Relaxed structures from a DFT study of C on Al's site in YAl3N4 (Cm)

They can include metastable forms and reference structures, such as a clean host or a free molecule. Learned potentials proposed many of the starting structures, and made any amorphous part.

A periodic cell (Al26CN36Y9, charge +1), relaxed in r2SCAN:
72
Lattice="0 -9.8123 0 9.1326 0 5.0285 -8.6343 -4.9061 5.0669" pbc="T T T"
N 0.172 -8.143 1.238
N 0.173 -1.671 1.245
N 0.135 -4.906 1.343
Al 1.895 -8.211 1.924
Al 1.897 -1.598 1.927
Al 1.841 -4.905 2.086
Al -1.276 -8.101 2.375
Al -1.353 -4.906 2.437
Al -1.276 -1.711 2.378
N -0.839 -9.81 3.344
N 4.633 -8.189 3.477
N -1.21 -6.549 3.453
N 4.696 -4.906 3.46
N -1.209 -3.264 3.456
N 4.634 -1.624 3.478
C 0.486 -9.807 3.685
N 1.18 -11.025 3.782
N 1.174 -8.581 3.777
N -4.482 -9.812 4.041
N 7.165 -9.813 3.951
N 7.116 -6.586 4.02
N -4.61 -6.538 3.954
N 1.266 -4.908 3.982
N -4.613 -3.274 3.954
N 7.119 -3.225 4.022
Al -5.493 -4.907 4.432
Al -5.444 -11.436 4.517
Al -5.443 -8.189 4.516
Al 6.264 -8.198 4.509
Al 0.304 -6.503 4.532
Al 6.288 -4.906 4.501
Al 0.304 -3.317 4.536
Al 6.264 -1.616 4.511
Y 3.046 -11.387 5.019
Y -2.439 -9.814 5.017
Y 3.044 -8.245 5.019
Y -2.732 -13.076 5.078
Y -2.729 -6.552 5.079
Y 3.224 -4.908 5.072
N 3.37 -6.605 6.341
N 3.368 -3.213 6.344
N -2.572 -11.414 6.405
N 3.378 -9.816 6.414
N -2.574 -8.215 6.405
N -5.777 -4.906 6.422
N -2.566 -4.908 6.417
N 0.111 -6.576 6.52
N 6.008 -4.905 6.53
N 0.113 -3.24 6.523
N -5.806 -11.453 6.568
N 6.077 -11.419 6.569
N -5.806 -8.17 6.569
N 6.076 -8.206 6.568
N 0.07 -9.813 7.051
Al 5.064 -6.571 7.126
Al 5.063 -3.239 7.126
Al -0.899 -11.413 7.247
Al 5.073 -9.812 7.165
Al -0.9 -8.214 7.248
Al -0.871 -4.908 7.16
Al -4.042 -11.433 7.545
Al -4.043 -8.191 7.545
Al 1.937 -6.569 7.512
Al -4.051 -4.907 7.531
Al 1.935 -3.245 7.514
Al 1.883 -9.813 7.583
N 2.024 -4.908 8.437
N 2.107 -11.461 8.532
N 2.11 -8.165 8.53
Y 0.493 -11.4 10.005
Y 0.497 -8.223 10.006
Y 0.489 -4.909 10.018

A periodic cell (Al26CN36Y9, charge -1), relaxed in r2SCAN:
72
Lattice="0 -9.8123 0 9.1326 0 5.0285 -8.6343 -4.9061 5.0669" pbc="T T T"
N 0.152 -8.113 1.174
N 0.131 -4.938 1.281
N 0.218 -1.63 1.264
Al 1.894 -8.141 1.868
Al 1.941 -1.536 1.933
Al 1.85 -4.981 2.031
Al -1.307 -8.065 2.338
Al -1.358 -4.919 2.403
Al -1.218 -1.674 2.398
N -0.792 -9.725 3.335
N -1.347 -6.523 3.441
N -1.094 -3.282 3.401
N 4.589 -8.2 3.479
N 4.648 -4.919 3.47
N 4.584 -1.657 3.473
N 1.56 -10.331 3.552
C 0.558 -9.47 3.589
N 0.995 -8.144 3.737
N -4.607 -6.561 3.93
N 1.269 -5.219 3.861
N 7.101 -9.862 4.033
N -4.451 -9.809 4.024
N -4.489 -3.283 3.991
N 7.02 -6.59 4.057
N 7.097 -3.247 4.059
Al 0.594 -3.482 4.282
Al -5.439 -4.9 4.414
Al -5.375 -11.457 4.523
Al -5.439 -8.204 4.502
Al 6.205 -8.221 4.539
Al 0.235 -6.592 4.478
Al 6.234 -4.914 4.534
Al 6.211 -1.647 4.55
Y 2.89 -11.485 4.965
Y -2.409 -9.833 4.999
Y 2.931 -8.312 4.957
Y -2.773 -6.574 5.121
Y 3.122 -4.877 5.059
Y -2.567 -3.305 5.079
N 3.354 -6.644 6.288
N -5.736 -4.852 6.341
N -2.571 -11.435 6.396
N 3.338 -9.86 6.391
N -2.577 -8.271 6.422
N 3.406 -3.232 6.415
N -5.754 -11.449 6.499
N -5.802 -8.175 6.513
N -2.581 -4.929 6.455
N 6.002 -4.911 6.526
N 6.106 -11.424 6.608
N 6.044 -8.222 6.554
N 0.07 -6.609 6.561
N 0.052 -13.124 6.915
N 0.064 -9.868 7.148
Al 5.036 -9.831 7.139
Al 5.041 -6.585 7.101
Al 5.083 -3.247 7.148
Al -0.931 -11.48 7.307
Al -0.91 -8.246 7.288
Al -0.908 -4.943 7.252
Al -4.04 -11.449 7.546
Al -4.08 -8.22 7.541
Al 1.951 -6.595 7.5
Al -4.096 -4.908 7.532
Al 1.922 -3.271 7.543
Al 1.911 -9.851 7.601
N 2.107 -8.187 8.533
N 2.084 -4.953 8.452
N 2.175 -11.481 8.568
Y 0.457 -11.391 9.902
Y 0.503 -8.196 10.023
Y 0.497 -4.898 9.978

A periodic cell (Al26CN36Y9, charge -3), relaxed in r2SCAN:
72
Lattice="0 -9.8123 0 9.1326 0 5.0285 -8.6343 -4.9061 5.0669" pbc="T T T"
Y -0.048 -9.815 0.119
N 0.11 -4.917 1.306
N 0.152 -8.11 1.369
N 0.175 -1.703 1.394
Al 1.926 -1.604 2.037
Al 1.884 -8.025 2.113
Al 1.803 -4.864 2.079
Al -1.479 -8.123 2.282
Al -1.504 -1.739 2.274
Al -1.377 -4.935 2.432
N -1.918 -9.838 2.756
N 4.698 -8.155 3.372
N -1.266 -6.587 3.428
N -1.33 -3.298 3.365
N 4.681 -1.638 3.363
N 4.691 -4.889 3.465
N 1.621 -7.637 3.872
N 1.112 -4.753 3.936
N 1.348 -1.679 3.941
N 7.169 -9.819 3.994
N 7.169 -6.563 4.011
N -4.621 -6.515 3.987
N -4.625 -3.292 3.96
N 7.167 -3.252 4.019
N -4.461 -9.8 4.074
C 0.27 -10.851 4.403
Al 6.261 -8.151 4.448
Al 0.385 -6.467 4.418
Al 6.261 -1.659 4.444
Al -5.411 -11.377 4.499
Al -5.404 -8.229 4.503
Al -5.522 -4.895 4.512
Al 6.288 -4.917 4.506
Al 0.248 -3.171 4.543
Y 3.052 -5.001 4.944
Y -1.789 -9.852 4.987
Y -2.719 -13.011 5.07
Y 3.268 -8.22 5.101
Y -2.71 -6.573 5.085
Y 3.294 -1.684 5.117
N 5.864 -1.819 6.332
N -2.541 -11.363 6.405
N -2.49 -8.247 6.379
N 5.894 -8.033 6.356
N 3.302 -6.523 6.419
N -2.556 -4.887 6.387
N 3.285 -3.413 6.37
N -5.788 -11.361 6.466
N 3.434 -9.886 6.483
N -5.796 -8.16 6.546
N -5.822 -4.858 6.512
N 5.999 -4.941 6.506
N 0.095 -6.532 6.601
N 0.096 -3.3 6.64
N 0.09 -9.812 7.061
Al 5.003 -6.51 7.113
Al 5 -3.362 7.101
Al -0.866 -11.45 7.238
Al -0.875 -4.913 7.2
Al 5.298 -9.828 7.259
Al -0.856 -8.18 7.269
Al -4.046 -11.383 7.463
Al -4.003 -8.224 7.461
Al -4.058 -4.882 7.492
Al 1.924 -9.838 7.579
Al 1.876 -6.549 7.558
Al 1.882 -3.319 7.554
N 2.111 -11.499 8.523
N 2.106 -8.178 8.545
N 1.961 -4.93 8.591
Y 0.531 -11.444 10.022
Y 0.526 -8.184 10.047

A periodic cell (Al26CN36Y9, charge -3, atomic moments summing to 1.1 μB), relaxed in r2SCAN:
72
Lattice="0 -9.8123 0 9.1326 0 5.0285 -8.6343 -4.9061 5.0669" pbc="T T T"
Y -0.04 -9.833 0.064
N 0.147 -8.137 1.336
N 0.124 -4.925 1.334
N 0.137 -1.696 1.352
Al 1.927 -8.141 1.943
Al 1.839 -4.932 2.062
Al 1.86 -1.722 2.117
Al -3.83 -9.83 2.287
Al -1.457 -8.139 2.321
Al -1.471 -1.704 2.309
Al -1.363 -4.913 2.457
N -1.868 -9.83 2.905
N 4.707 -1.674 3.349
N 4.673 -8.182 3.379
N -1.278 -6.554 3.427
N 4.723 -4.918 3.438
N -1.253 -3.26 3.429
N 1.495 -7.873 3.742
N 1.183 -4.952 3.943
N 1.485 -1.952 3.9
N 7.155 -9.821 3.981
N -4.636 -6.539 3.951
N -4.621 -3.307 3.963
N 7.171 -3.252 4.048
N -4.541 -9.822 4.061
N 7.133 -6.599 4.057
Al 0.404 -3.29 4.433
Al -5.413 -11.399 4.488
C 0.678 -8.631 4.516
Al -5.432 -8.255 4.492
Al 6.239 -8.19 4.484
Al 0.316 -6.526 4.513
Al -5.517 -4.926 4.489
Al 6.297 -4.916 4.51
Al 6.259 -1.661 4.464
Y 3.122 -4.914 4.956
Y -2.718 -13.019 5.061
Y 3.252 -11.44 5.083
Y -1.437 -9.821 5.072
Y 3.229 -8.247 5.129
Y -2.745 -6.64 5.068
N -2.459 -11.374 6.375
N -2.447 -8.305 6.364
N 5.903 -8.067 6.393
N 3.295 -6.503 6.365
N -2.572 -4.921 6.358
N 3.305 -3.351 6.379
N 5.914 -1.787 6.379
N -5.769 -11.438 6.485
N 3.447 -9.844 6.506
N -5.787 -8.227 6.492
N -5.824 -4.925 6.491
N 6.003 -4.919 6.515
N 0.087 -6.507 6.631
N 0.087 -3.291 6.61
N 0.066 -9.863 7.147
Al 5.005 -6.519 7.104
Al 5.005 -3.324 7.108
Al -0.898 -4.905 7.18
Al -0.874 -11.497 7.329
Al -0.838 -8.172 7.313
Al -3.984 -11.407 7.45
Al -3.991 -8.256 7.429
Al 1.878 -6.53 7.543
Al -4.06 -4.924 7.479
Al 1.879 -3.297 7.535
Al 1.926 -9.839 7.588
N 2.091 -11.513 8.546
N 2.08 -8.149 8.52
N 1.978 -4.915 8.555
Y 0.509 -11.437 10.035
Y 0.539 -8.205 10.058

A periodic cell (Al26CN36Y9, charge -2, atomic moments summing to 0.4 μB), relaxed in r2SCAN:
72
Lattice="0 -9.8123 0 9.1326 0 5.0285 -8.6343 -4.9061 5.0669" pbc="T T T"
N 0.16 -8.128 1.126
N 0.15 -4.975 1.193
N 0.21 -1.567 1.156
Al 1.894 -8.139 1.825
Al 1.87 -5.009 1.949
Al 1.914 -1.501 1.865
Al -1.306 -8.074 2.286
Al -1.37 -4.932 2.289
Al -1.234 -1.645 2.284
N -1.13 -3.275 3.181
N -0.825 -9.725 3.293
N -1.334 -6.521 3.358
N 1.5 -10.381 3.53
N 4.554 -8.189 3.494
N 4.617 -4.899 3.455
N 4.518 -1.665 3.491
C 0.529 -9.485 3.554
N 0.98 -8.168 3.708
N 1.352 -5.268 3.739
N 6.999 -9.88 4.05
N -4.399 -9.799 4.023
N -4.518 -6.569 3.959
N -4.429 -3.288 3.999
N 6.92 -6.549 4.115
N 7.067 -3.234 4.078
Al 0.448 -3.635 4.227
Al 0.245 -6.549 4.403
Al -5.366 -4.912 4.447
Al -5.3 -11.454 4.546
Al -5.387 -8.191 4.508
Al 6.188 -4.887 4.547
Al 6.165 -8.219 4.555
Al 6.152 -1.647 4.566
Y 2.792 -11.515 4.978
Y -2.38 -9.833 5.012
Y 2.899 -8.299 4.952
Y -2.449 -3.325 5.026
Y -2.664 -6.533 5.128
Y 3.102 -4.883 5.065
N 3.371 -6.651 6.284
N -2.527 -11.468 6.398
N 3.329 -9.868 6.362
N -2.578 -8.252 6.426
N -5.72 -4.843 6.354
N 3.4 -3.226 6.422
N -5.705 -11.465 6.475
N -5.815 -8.167 6.488
N -2.615 -4.887 6.481
N 5.963 -4.906 6.511
N 6.066 -11.415 6.589
N 6.03 -8.225 6.553
N 0.086 -6.612 6.603
Al 5.033 -9.831 7.124
Al 5.058 -6.584 7.106
Al 5.088 -3.242 7.15
N 0.074 -9.871 7.247
Al -0.921 -8.238 7.322
Al -0.924 -4.869 7.263
Al -0.956 -11.484 7.415
Al -4.107 -8.201 7.532
Al 1.989 -6.593 7.515
Al -4.114 -14.715 7.553
N 0.098 -13.08 7.571
Al -4.021 -11.455 7.551
Al 1.954 -9.846 7.631
Al 1.997 -13.072 7.653
N 2.166 -8.182 8.533
N 2.201 -4.983 8.472
N 2.278 -11.437 8.604
Y 0.441 -11.434 9.792
Y 0.458 -4.837 9.822
Y 0.514 -8.199 9.989

A periodic cell (Al26CN36Y9, atomic moments summing to 0.5 μB), relaxed in r2SCAN:
72
Lattice="0 -9.8123 0 9.1326 0 5.0285 -8.6343 -4.9061 5.0669" pbc="T T T"
N 0.155 -1.733 1.189
N 0.208 -8.198 1.267
N 0.135 -4.932 1.333
Al 1.933 -8.317 1.917
Al 1.893 -1.704 1.874
Al 1.838 -4.902 2.09
Al -1.306 -1.762 2.342
Al -1.203 -8.14 2.429
Al -1.343 -4.928 2.447
N -0.803 -9.922 3.339
N -1.307 -3.302 3.447
N 4.609 -8.17 3.484
N -1.086 -6.568 3.501
N 4.681 -4.896 3.463
N 4.605 -1.62 3.472
C 0.545 -10.124 3.606
N 1.475 -9.173 3.607
N 1.043 -1.627 3.739
N -4.624 -3.256 3.941
N -4.473 -9.813 4.024
N 7.139 -9.779 3.984
N 7.117 -6.565 4.036
N -4.554 -6.536 3.959
N 1.272 -4.7 3.961
N 7.083 -3.205 4.02
Al -5.471 -4.913 4.408
Al -5.449 -11.421 4.511
Al -5.415 -8.18 4.508
Al 6.242 -8.176 4.534
Al 6.271 -4.896 4.51
Al 0.272 -3.216 4.48
Al 6.232 -1.596 4.517
Al 0.427 -6.287 4.63
Y 2.965 -11.295 4.966
Y -2.421 -9.792 4.996
Y 2.925 -8.121 4.968
Y -2.765 -13.046 5.1
Y -2.668 -6.513 5.079
Y 3.196 -4.864 5.072
N 3.362 -3.13 6.314
N -2.576 -11.362 6.41
N 3.356 -9.723 6.383
N -2.579 -8.188 6.392
N 3.402 -6.542 6.379
N -5.751 -4.989 6.354
N -2.584 -4.875 6.436
N 0.08 -13.001 6.543
N 6.054 -11.402 6.546
N -5.778 -8.218 6.512
N 6.018 -4.899 6.526
N -5.811 -11.487 6.569
N 6.122 -8.192 6.608
N 0.078 -6.473 6.626
N 0.07 -9.753 7.068
Al 5.052 -9.784 7.141
Al 5.083 -6.561 7.131
Al 5.053 -3.216 7.114
Al -0.9 -4.838 7.197
Al -0.901 -11.37 7.261
Al -0.917 -8.154 7.252
Al 1.934 -13.007 7.499
Al -4.056 -11.42 7.547
Al -4.047 -8.185 7.536
Al 1.946 -6.52 7.519
Al -4.082 -4.906 7.529
Al 1.898 -9.76 7.575
N 2.039 -4.854 8.436
N 2.099 -11.411 8.533
N 2.127 -8.117 8.537
Y 0.502 -11.449 10.034
Y 0.476 -8.285 9.953
Y 0.489 -4.941 10.007

A periodic cell (Al26CN36Y9, charge +1), relaxed in r2SCAN:
72
Lattice="0 -9.8123 0 9.1326 0 5.0285 -8.6343 -4.9061 5.0669" pbc="T T T"
N 0.059 -8.084 1.353
N 0.123 -4.91 1.363
N 0.058 -1.735 1.355
Al 1.793 -8.195 2.04
Al 1.794 -1.618 2.039
Al 1.824 -4.906 2.113
Al -1.377 -8.161 2.474
Al -1.358 -4.908 2.484
Al -1.379 -1.656 2.474
N -1.2 -9.816 3.427
N 4.908 -8.607 3.381
N 4.681 -4.903 3.428
N 4.916 -1.241 3.365
N -1.288 -6.538 3.513
N -1.286 -3.278 3.513
N -4.652 -9.813 3.946
N 1.301 -8.18 3.946
N 7.139 -6.558 3.932
N 1.305 -1.635 3.946
N -4.629 -6.539 3.951
N 1.246 -4.907 3.967
N -4.627 -3.275 3.952
Al -5.577 -4.907 4.417
Al -5.524 -11.46 4.458
Al 0.41 -9.815 4.461
Al -5.524 -8.167 4.457
Al 0.375 -6.559 4.471
Al 6.288 -4.909 4.48
Al 0.375 -3.257 4.471
Al 6.474 -8.251 4.555
Al 6.477 -1.572 4.553
Y 3.295 -8.216 4.918
Y 3.301 -1.596 4.916
Y -2.705 -9.816 4.997
Y 3.162 -4.906 5.067
Y -2.762 -6.455 5.15
Y -8.401 -4.909 5.172
Y -2.761 -3.361 5.151
N 3.313 -9.813 6.317
N 3.371 -6.613 6.317
N -6.199 -4.905 6.253
N 3.369 -3.198 6.318
N -2.587 -11.463 6.361
N -2.585 -8.167 6.357
N 0.07 -9.815 6.52
N 6.006 -8.193 6.498
N 0.083 -6.557 6.5
N 6.009 -4.908 6.494
N 0.08 -3.26 6.498
N 6.003 -1.624 6.495
N -5.807 -11.467 6.559
N -5.807 -8.157 6.558
N -2.592 -4.907 6.743
Al -0.881 -11.451 7.127
Al 5.018 -9.813 7.107
Al -0.879 -8.179 7.125
Al 5.055 -6.554 7.116
Al 5.054 -3.261 7.115
Al -0.678 -4.909 7.264
Al -4.05 -11.423 7.437
Al -4.046 -8.189 7.441
Al 1.884 -6.579 7.439
Al 1.883 -3.234 7.439
Al 1.863 -9.814 7.464
C -3.389 -4.916 7.834
N 1.976 -4.906 8.322
N 1.997 -11.447 8.472
N 1.998 -8.18 8.47
N -1.489 -8.169 8.998
N -1.205 -4.911 9.112
Y 0.465 -11.424 10.062
Y 0.47 -8.208 10.063

A periodic cell (Al26CN36Y9, charge -1), relaxed in r2SCAN:
72
Lattice="0 -9.8123 0 9.1326 0 5.0285 -8.6343 -4.9061 5.0669" pbc="T T T"
N -0.092 -8.129 1.28
N 0.026 -4.861 1.319
N 0.092 -1.672 1.385
Al 1.609 -8.093 1.993
Al 1.772 -4.939 2.014
Al 1.822 -1.599 2.063
Al -1.432 -8.178 2.499
Al -1.375 -4.824 2.537
Al -1.372 -1.683 2.511
Al 5.234 -6.239 3.091
N 5.05 -1.635 3.257
N -1.218 -9.825 3.445
N -1.247 -6.523 3.453
N -1.309 -3.246 3.534
N 4.975 -9.159 3.643
N 4.909 -4.483 3.58
N -4.661 -9.828 3.895
N 1.258 -8.161 3.885
N -4.62 -6.524 3.906
N 1.261 -4.903 3.896
N -4.664 -13.057 4.014
N 7.04 -6.527 3.978
N 1.372 -1.623 3.958
Al -5.653 -11.422 4.346
Al -5.577 -4.906 4.292
Al 0.411 -9.815 4.437
Al -5.472 -8.173 4.385
Al 0.381 -6.533 4.431
Al 0.313 -3.258 4.457
Al 6.46 -8.347 4.611
Al 6.584 -1.641 4.558
Al 6.431 -4.679 4.669
Y 3.311 -8.126 4.77
Y 3.228 -4.894 4.946
Y 3.428 -1.584 4.895
Y -2.737 -10.061 5.006
Y -8.468 -8.146 5.043
Y -2.71 -6.357 5.039
Y -8.381 -4.917 5.126
N -6.211 -11.459 6.208
N -2.543 -8.207 6.165
Y -4.107 -13.12 6.334
N 3.324 -9.773 6.25
N 3.364 -6.576 6.274
N -6.14 -4.829 6.262
N 3.406 -3.206 6.311
N 0.07 -9.824 6.45
N 0.094 -6.549 6.439
N -2.597 -11.551 6.545
N -5.806 -8.154 6.476
N 5.99 -8.19 6.518
N 0.134 -3.292 6.486
N 6.017 -1.618 6.463
N 6.021 -4.861 6.561
N -2.588 -4.999 6.772
Al -0.87 -8.189 7.046
Al -0.825 -11.512 7.064
Al 4.996 -9.791 7.072
Al 5.04 -6.535 7.065
Al -0.701 -4.9 7.197
Al 5.069 -3.24 7.204
Al -3.96 -8.13 7.338
Al 1.858 -9.795 7.357
Al 1.886 -6.572 7.368
Al 1.886 -3.24 7.363
C -3.289 -5.268 7.907
N 1.901 -11.424 8.33
N 1.982 -4.912 8.284
N 2.052 -8.175 8.382
N -1.236 -8.138 8.989
N -1.142 -4.955 9.084
Y 0.475 -11.398 10.047

A periodic cell (Al26CN36Y9, charge -3), relaxed in r2SCAN:
72
Lattice="0 -9.8123 0 9.1326 0 5.0285 -8.6343 -4.9061 5.0669" pbc="T T T"
N -0.045 -8.123 1.348
N 0.008 -4.831 1.339
N 0.082 -1.653 1.375
Al 1.686 -8.071 2.039
Al 1.765 -4.918 2.009
Al 1.823 -1.579 2.038
Al -1.403 -8.165 2.55
Al -1.373 -1.669 2.508
Al -1.39 -4.802 2.552
Al 5.28 -6.352 3.163
N 5.071 -1.742 3.263
N -1.216 -9.831 3.476
N 4.734 -9.279 3.499
N -1.233 -6.483 3.48
N -1.292 -3.22 3.538
N 4.957 -4.562 3.554
N -4.651 -9.83 3.911
N 1.229 -8.136 3.917
N -4.64 -6.519 3.902
N 1.286 -4.886 3.901
N 1.37 -1.603 3.937
N -4.705 -13.052 3.966
N 7.186 -6.44 3.958
Al -5.648 -11.425 4.334
Al -5.603 -4.902 4.28
Al 0.416 -9.796 4.448
Al -5.473 -8.177 4.384
Al 0.388 -6.511 4.458
Al 0.329 -3.243 4.464
Al 6.557 -1.615 4.516
Al 6.347 -8.247 4.638
Al 6.481 -4.69 4.639
Y 3.359 -8.101 4.734
Y 3.437 -1.537 4.85
Y 3.283 -4.905 4.925
Y -2.735 -10.144 5.034
Y -8.464 -8.135 5.045
Y -2.731 -6.402 5.043
Y -8.429 -14.687 5.135
Y -8.58 -11.406 5.062
N -6.262 -11.402 6.15
N -2.542 -8.273 6.157
N -6.173 -4.846 6.204
N 3.351 -9.752 6.258
N 3.343 -6.54 6.303
N 3.406 -3.195 6.263
Y -4.124 -13.25 6.374
N 0.088 -9.817 6.441
N -5.816 -8.156 6.467
N 0.097 -6.546 6.461
N 0.15 -3.286 6.477
N 6.021 -1.604 6.475
N -2.577 -11.632 6.587
N 6.024 -8.178 6.617
N 6.026 -4.848 6.552
N -2.546 -5.058 6.746
Al -0.872 -8.192 7.043
Al -0.795 -11.505 7.105
Al 5.013 -9.774 7.091
Al 5.031 -6.537 7.057
Al -0.733 -4.88 7.21
Al 5.055 -3.23 7.179
Al 1.872 -9.788 7.346
Al 1.897 -3.238 7.341
Al -3.948 -8.186 7.354
Al 1.871 -6.563 7.37
C -3.393 -5.344 7.816
N 1.909 -11.421 8.3
N 1.944 -4.899 8.287
N 2.054 -8.178 8.383
N -1.21 -8.112 8.983
N -1.229 -14.674 9.114

A periodic cell (Al26CN36Y9, charge -2, atomic moments summing to 0.6 μB), relaxed in r2SCAN:
72
Lattice="0 -9.8123 0 9.1326 0 5.0285 -8.6343 -4.9061 5.0669" pbc="T T T"
N -0.064 -8.128 1.315
N 0.024 -4.851 1.329
N 0.095 -1.667 1.391
Al 1.649 -8.09 2.018
Al 1.775 -4.933 2.015
Al 1.83 -1.596 2.059
Al -1.419 -8.176 2.517
Al -1.377 -4.821 2.544
Al -1.37 -1.68 2.514
Al 5.244 -6.278 3.136
N 5.053 -1.653 3.264
N -1.219 -9.829 3.462
N -1.232 -6.512 3.463
N -1.293 -3.241 3.535
N 4.91 -9.152 3.569
N 4.937 -4.496 3.571
N -4.65 -9.834 3.903
N 1.25 -8.155 3.902
N -4.625 -6.527 3.906
N 1.278 -4.899 3.902
N -4.68 -13.059 3.996
N 7.105 -6.501 3.969
N 1.374 -1.617 3.954
Al -5.644 -11.43 4.346
Al -5.582 -4.908 4.29
Al 0.414 -9.81 4.445
Al -5.467 -8.18 4.388
Al 0.392 -6.528 4.445
Al 0.324 -3.254 4.465
Al 6.571 -1.629 4.534
Al 6.404 -8.308 4.604
Al 6.458 -4.685 4.659
Y 3.338 -8.109 4.756
Y 3.262 -4.917 4.937
Y 3.435 -1.579 4.884
Y -2.736 -10.094 5.032
Y -2.711 -6.37 5.039
Y -8.464 -8.143 5.05
Y -8.4 -4.903 5.139
N -6.228 -11.439 6.19
N -2.539 -8.227 6.166
N -6.145 -4.842 6.246
N 3.34 -9.769 6.252
N 3.35 -6.567 6.302
N 3.41 -3.214 6.295
Y -4.105 -13.192 6.362
N 0.079 -9.825 6.449
N -5.806 -8.158 6.473
N 0.105 -6.553 6.452
N 0.147 -3.291 6.486
N 6.022 -1.619 6.47
N -2.6 -11.582 6.575
N 6.005 -8.192 6.55
N 6.028 -4.86 6.559
N -2.548 -5.023 6.749
Al -0.866 -8.191 7.047
Al -0.82 -11.514 7.085
Al 5.007 -9.791 7.079
Al 5.037 -6.542 7.06
Al -0.705 -4.897 7.202
Al 5.066 -3.243 7.198
Al 1.869 -9.797 7.355
Al -3.949 -8.133 7.352
Al 1.88 -6.574 7.378
Al 1.896 -3.247 7.359
C -3.318 -5.27 7.864
N 1.911 -11.428 8.32
N 1.967 -4.912 8.296
N 2.056 -8.186 8.389
N -1.219 -8.126 8.988
N -1.167 -4.917 9.099
Y 0.513 -11.403 10.07

A periodic cell (Al26CN36Y9, atomic moments summing to 0.5 μB), relaxed in r2SCAN:
72
Lattice="0 -9.8123 0 9.1326 0 5.0285 -8.6343 -4.9061 5.0669" pbc="T T T"
N 0.059 -1.775 1.35
N 0.075 -8.124 1.384
N 0.073 -4.974 1.373
Al 1.815 -8.227 2.048
Al 1.804 -1.692 2.029
Al 1.781 -4.977 2.088
Al 4.403 -3.502 2.428
Al -1.38 -8.182 2.478
Al -1.388 -4.963 2.5
Al -1.369 -1.679 2.484
N 5.003 -8.192 3.248
N -1.181 -9.835 3.429
N 4.699 -5.094 3.428
N -1.266 -3.318 3.503
N -1.326 -6.588 3.574
N 4.954 -0.638 3.732
N -4.633 -9.836 3.934
N 1.305 -1.659 3.935
N 1.349 -8.198 3.959
N -4.63 -6.579 3.956
N 1.246 -4.949 3.957
N -4.607 -3.309 3.955
N 7.112 -3.193 3.968
Al -5.503 -11.48 4.437
Al -5.553 -8.213 4.435
Al -5.565 -4.938 4.406
Al 0.432 -9.827 4.461
Al 6.533 -8.138 4.55
Al 0.374 -6.592 4.49
Al 6.297 -4.902 4.469
Al 0.394 -3.285 4.461
Al 6.477 -1.458 4.582
Y 3.341 -1.683 4.844
Y 3.399 -8.309 4.885
Y -2.693 -9.722 4.99
Y 3.189 -4.941 5.032
Y 9.092 -3.358 5.006
Y -2.725 -3.328 5.139
Y -8.367 -4.945 5.186
Y -2.822 -6.421 5.263
N -2.546 -11.396 6.279
N 3.304 -9.875 6.318
N 3.354 -6.675 6.294
N -6.173 -4.954 6.262
N 3.391 -3.247 6.32
N -5.905 -8.276 6.447
N -5.819 -11.501 6.497
N 0.052 -9.775 6.506
N 6.007 -8.197 6.476
N -2.704 -8.133 6.475
N 0.045 -6.548 6.511
N 5.999 -4.939 6.499
N 0.099 -3.244 6.48
N 6.029 -1.634 6.525
N -2.589 -4.833 6.81
Al -0.861 -11.41 7.104
Al 5.005 -9.854 7.092
Al 5.031 -6.584 7.117
Al 5.064 -3.284 7.11
Al -0.942 -8.148 7.167
Al -0.674 -4.868 7.275
Al -4.023 -11.48 7.385
Al 1.858 -9.825 7.435
Al 1.872 -6.607 7.418
Al 1.906 -3.252 7.42
C -3.345 -14.403 7.922
N 1.991 -4.931 8.315
N 2.023 -11.465 8.443
N 1.968 -8.202 8.454
N -1.377 -11.383 8.991
N -1.132 -14.612 9.124
Y 0.546 -11.471 10.064

A periodic cell (Al26CN36Y9, charge +1), relaxed in r2SCAN:
72
Lattice="0 -9.8123 0 9.1326 0 5.0285 -8.6343 -4.9061 5.0669" pbc="T T T"
N 0.019 -8.162 1.314
N 0.017 -1.657 1.318
N 0.109 -4.908 1.357
Al 1.769 -8.233 2.003
Al 1.861 -4.907 2.022
Al 1.768 -1.583 2.005
Al -1.399 -4.908 2.438
Al -1.402 -8.171 2.478
Al -1.403 -1.647 2.482
N 4.877 -8.148 3.415
N 4.724 -4.903 3.39
N 4.872 -1.659 3.422
N -1.257 -9.814 3.458
N -1.29 -6.528 3.482
N -1.291 -3.293 3.487
N 1.314 -4.909 3.847
N -4.723 -9.813 3.93
N 1.243 -8.171 3.922
N 1.24 -1.647 3.926
N -4.637 -6.52 3.987
N 7.231 -6.506 3.99
N -4.636 -3.296 3.991
N 7.23 -3.298 3.988
N 6.945 -9.811 4.326
Al 0.405 -6.504 4.309
Al 0.403 -3.317 4.315
Al -5.547 -11.48 4.435
Al 0.359 -9.814 4.447
Al -5.547 -8.147 4.438
Al -5.599 -4.908 4.51
Al 6.307 -4.903 4.497
Al 6.347 -8.069 4.695
Al 6.345 -1.739 4.697
Y 3.235 -8.187 4.912
Y 3.232 -1.632 4.918
Y -2.789 -9.806 5.001
Y 3.203 -4.908 5.002
Y -8.583 -11.429 5.053
Y -8.585 -8.199 5.053
Y -2.733 -6.452 5.136
Y -2.733 -3.347 5.144
N 3.333 -9.813 6.281
N 3.368 -6.57 6.315
N -6.13 -4.908 6.329
N 3.368 -3.249 6.319
N -2.556 -11.453 6.354
N -2.558 -8.156 6.353
N 0.165 -6.182 6.404
N 0.175 -3.652 6.397
N -5.847 -11.469 6.482
N 0.071 -9.804 6.521
N -5.847 -8.157 6.483
N -1.853 -4.906 6.534
C -0.494 -4.913 6.497
N 5.989 -4.906 6.5
N 5.967 -8.133 6.612
N 5.965 -1.682 6.613
Al 5.005 -9.814 7.11
Al -0.941 -11.361 7.209
Al -0.937 -8.234 7.204
Al 5.025 -6.527 7.158
Al 5.024 -3.288 7.162
Al 1.886 -9.812 7.436
Al -4.052 -11.459 7.483
Al -4.051 -8.158 7.484
Al 1.931 -6.476 7.452
Al 1.925 -3.342 7.451
Al -2.987 -4.905 8.055
N 1.968 -11.484 8.384
N 1.969 -8.143 8.387
N 2.005 -4.909 8.443
Y 0.445 -4.911 10.036
